Relaxed crystal structures

CaTi(SO4)3 (R3c), relaxed in r2SCAN:
{"group": "R3c", "cell": {"a": 8.645, "c": 23.01}, "sites": [["Ca", "6a", 0, 0, -0.0001], ["Ti", "6a", 0, 0, 0.2135], ["S", "18b", 0.0842, 0.3671, 0.282], ["O", "18b", 0.0292, 0.207, 0.5674], ["O", "18b", 0.0299, 0.2696, 0.9712], ["O", "18b", 0.1026, 0.21, 0.2629], ["O", "18b", 0.2201, 0.4518, 0.3302]]}

Ca3ZrTi2(BO3)6 (P-3), relaxed in r2SCAN:
{"group": "P-3", "cell": {"a": 4.854, "c": 15.792}, "sites": [["Ca", "1a", 0, 0, 0], ["Ca", "2d", "1/3", "2/3", 0.6742], ["Zr", "1b", 0, 0, 0.5], ["Ti", "2d", "1/3", "2/3", 0.1633], ["B", "2c", 0, 0, 0.2339], ["B", "2d", "1/3", "2/3", 0.9073], ["B", "2d", "1/3", "2/3", 0.42], ["O", "6g", 0.0282, 0.4113, 0.9091], ["O", "6g", 0.6942, 0.7464, 0.2359], ["O", "6g", 0.3717, 0.0646, 0.5803]]}

TiSn4O10 (P42/mnm), relaxed in r2SCAN:
{"group": "P4_2/mnm", "cell": {"a": 4.726, "c": 15.789}, "sites": [["Ti", "2a", 0, 0, 0], ["Sn", "4e", 0, 0, 0.1981], ["Sn", "4e", 0, 0, 0.4017], ["O", "4f", 0.2973, 0.2973, 0], ["O", "8j", 0.3058, 0.3058, 0.1997], ["O", "8j", 0.309, 0.309, 0.4049]]}
